Relaxed surfaces of MnSeO3 (Pnma)

Miller indices refer to the conventional cell with roughly a = 6.1 Å, b = 7.9 Å, c = 5.1 Å. A slab's termination, or an adsorbate's site, needn't be the most stable one. Unless it was free, the lattice is the bulk crystal's, which may come from another functional.

A (001) slab (8 Mn, 24 O and 8 Se atoms), relaxed in r2SCAN+U:
40
Lattice="6.1161 0 0 0 7.8777 0 0 0 23.9729" pbc="T T F"
O 5.719 1.969 7.361
O 1.774 4.588 7.4
O 1.774 7.228 7.399
Se 4.054 1.969 7.78
Se 2.74 5.908 7.826
Mn 0.116 3.974 8.321
Mn 0.117 7.844 8.321
O 4.179 0.603 8.813
O 4.179 3.336 8.813
O 5.639 5.909 9.149
O 2.648 5.909 9.58
O 1.15 0.67 10.056
O 1.149 3.269 10.056
Mn 3.086 3.963 10.588
Mn 3.086 7.854 10.589
Se 0.193 1.969 10.681
Se 5.955 5.908 10.846
O 5.018 4.583 11.41
O 5.018 7.234 11.411
O 3.567 1.969 11.623
O 0.509 1.969 12.35
O 1.96 4.583 12.562
O 1.96 7.233 12.563
Se 2.897 5.908 13.127
Se 3.251 1.97 13.291
Mn 0.028 3.963 13.384
Mn 0.028 7.854 13.385
O 4.207 0.67 13.917
O 4.208 3.269 13.917
O 5.706 5.908 14.393
O 2.581 5.908 14.824
O 1.121 0.603 15.16
O 1.121 3.335 15.16
Mn 3.175 3.972 15.652
Mn 3.174 7.843 15.652
Se 5.798 5.908 16.147
Se 0.996 1.969 16.193
O 2.661 1.969 16.612
O 4.832 4.588 16.574
O 4.832 7.229 16.573

A (110) slab (12 Mn, 36 O and 12 Se atoms), relaxed in r2SCAN+U:
60
Lattice="5.1539 0 0 0 9.9732 0 0 0 28.6458" pbc="T T F"
Se 2.618 0.622 7.218
O 2.845 2.3 7.305
O 0.971 0.45 7.523
O 1.779 7.625 7.89
Mn 0.033 8.791 8.423
Mn 2.609 3.768 8.627
O 3.346 0.041 8.714
O 4.159 6.899 8.981
Se 2.479 7.129 9.324
O 1.872 5.474 9.4
O 4.555 3.881 9.501
Se 5.087 2.233 9.637
O 1.596 2.442 9.986
O 0.718 9.456 10.336
Mn 0.008 5.66 10.61
Mn 2.615 0.585 10.705
O 4.437 1.836 11.178
O 3.589 8.755 11.56
O 0.704 7.316 11.845
Se 0.113 8.935 11.867
Se 2.689 4.18 12.034
O 3.3 5.79 11.955
O 1.003 4.371 12.271
O 1.902 1.308 12.662
Mn 0.028 2.523 13.112
Mn 2.598 7.482 13.111
O 3.285 3.709 13.585
O 4.197 0.684 13.96
Se 2.506 0.861 14.213
O 1.929 9.205 14.277
Se 5.084 6.043 14.434
O 4.506 7.673 14.369
O 1.621 6.221 14.687
O 0.709 3.196 15.062
Mn 2.605 4.383 15.535
Mn 0.021 9.395 15.535
O 4.48 5.597 15.986
O 3.581 2.535 16.376
Se 0.113 2.725 16.613
O 0.723 1.114 16.692
Se 2.69 7.943 16.78
O 3.281 9.562 16.801
O 1.012 8.123 17.086
O 1.86 5.069 17.47
Mn 0.038 6.32 17.943
Mn 2.586 1.245 18.036
O 3.296 7.423 18.312
O 4.173 4.463 18.661
Se 2.511 4.671 19.01
O 1.979 3.024 19.145
O 4.45 1.431 19.247
Se 5.057 9.749 19.323
O 1.583 0.007 19.666
O 0.77 6.863 19.933
Mn 0.032 3.138 20.02
Mn 2.611 8.089 20.225
O 4.359 9.254 20.758
O 3.55 6.456 21.123
O 0.268 4.605 21.343
Se 0.042 6.283 21.429
